Relaxed structures: Pm-3m TiRe(110) on C2/m Al2O3(100)

6 cells of TiRe(110) on 5 of Al2O3(100), with [001] along [011]; the film is strained by +2.4% and −2.3% in the plane and +0.1% along its normal. The learned potential PET-MAD placed the film on the substrate, for up to three pairs of terminations. DFT then relaxed up to 6 Å on each side of the interface, with the rest of the substrate held and the rest of the film rigid, and the same atoms of each slab alone.

The strained slab of Pm-3m TiRe(110) alone (36 Re and 36 Ti atoms), relaxed in r2SCAN+rVV10:
72
Lattice="2.9028 5.6097 0 -11.6114 5.6097 0 0 0 24" pbc="T T F"
Re -0.726 2.755 6.549
Re -4.596 4.624 6.549
Re 0.725 5.559 6.549
Re -8.467 6.494 6.549
Re -3.145 7.429 6.549
Re -7.016 9.299 6.549
Ti -3.387 2.287 6.573
Ti -7.258 4.157 6.573
Ti -1.936 5.092 6.573
Ti -11.128 6.027 6.573
Ti -5.806 6.962 6.573
Ti -9.677 8.832 6.573
Ti -1.452 1.353 8.721
Ti -5.322 3.223 8.721
Re -2.662 3.69 8.702
Ti 0 4.157 8.721
Ti -9.193 5.092 8.721
Re -6.532 5.56 8.702
Ti -3.871 6.027 8.721
Re -1.21 6.495 8.702
Re -10.402 7.43 8.702
Ti -7.741 7.897 8.721
Re -5.081 8.365 8.702
Re -8.951 10.235 8.702
Ti -3.387 2.288 10.911
Re -0.726 2.755 10.907
Ti -7.258 4.157 10.911
Re -4.597 4.625 10.907
Ti -1.936 5.092 10.911
Re 0.725 5.56 10.907
Ti -11.128 6.027 10.911
Re -8.467 6.495 10.907
Ti -5.806 6.962 10.911
Re -3.145 7.43 10.907
Ti -9.677 8.832 10.911
Re -7.016 9.3 10.907
Ti -1.453 1.353 13.094
Ti -5.323 3.223 13.094
Re -2.66 3.69 13.082
Ti -0.001 4.158 13.094
Ti -9.194 5.093 13.094
Re -6.531 5.56 13.082
Ti -3.872 6.028 13.094
Re -1.209 6.495 13.082
Re -10.401 7.43 13.082
Ti -7.742 7.897 13.094
Re -5.079 8.365 13.082
Re -8.95 10.235 13.082
Ti -3.39 2.292 15.25
Re -0.73 2.757 15.301
Ti -7.261 4.162 15.25
Re -4.6 4.627 15.301
Ti -1.939 5.097 15.25
Re 0.722 5.562 15.301
Ti -11.131 6.032 15.25
Re -8.47 6.497 15.301
Ti -5.81 6.967 15.25
Re -3.149 7.432 15.301
Ti -9.68 8.837 15.25
Re -7.019 9.302 15.301
Re -2.669 3.693 17.355
Re -6.539 5.563 17.355
Re -1.218 6.498 17.355
Re -10.41 7.433 17.355
Re -5.088 8.368 17.355
Re -8.959 10.238 17.355
Ti -1.459 1.356 17.453
Ti -5.329 3.226 17.453
Ti -0.007 4.161 17.453
Ti -9.2 5.096 17.453
Ti -3.878 6.031 17.453
Ti -7.748 7.9 17.453
